Relaxed structures from a DFT study of the gas-phase reaction CH3CH2SH + SiF(OSiH3)3 → HF + Si(OSiH3)3(SCH2CH3); second reactant: a molecular model of a fluoride, surface modeled: silica

They can include metastable forms and fragments. Learned potentials proposed many of the starting structures.

The products' complex (2 C, 1 F, 15 H, 3 O, 1 S and 4 Si atoms, singlet), relaxed in ωB97X-D3(BJ):
26
pbc="F F F"
C -1.365 2.035 -1.828
H -1.747 2.909 -1.28
H -1.619 2.154 -2.893
H -1.891 1.143 -1.456
C 0.142 1.9 -1.664
H 0.521 0.996 -2.16
H 0.664 2.762 -2.104
S 0.699 1.877 0.074
H 2.416 0.707 -0.22
F 2.981 -0.056 -0.326
Si -0.151 0.042 0.741
O 0.695 -0.423 2.029
Si 2.158 -0.464 2.784
H 1.894 -0.589 4.239
H 2.894 0.797 2.523
H 2.938 -1.632 2.316
O -1.702 0.243 1.156
Si -3.07 -0.65 0.948
H -3.527 -0.553 -0.462
H -2.813 -2.074 1.281
H -4.111 -0.099 1.847
O -0.105 -1.044 -0.457
Si 0.838 -2.227 -1.118
H 1.8 -2.745 -0.119
H -0.078 -3.317 -1.541
H 1.538 -1.69 -2.308
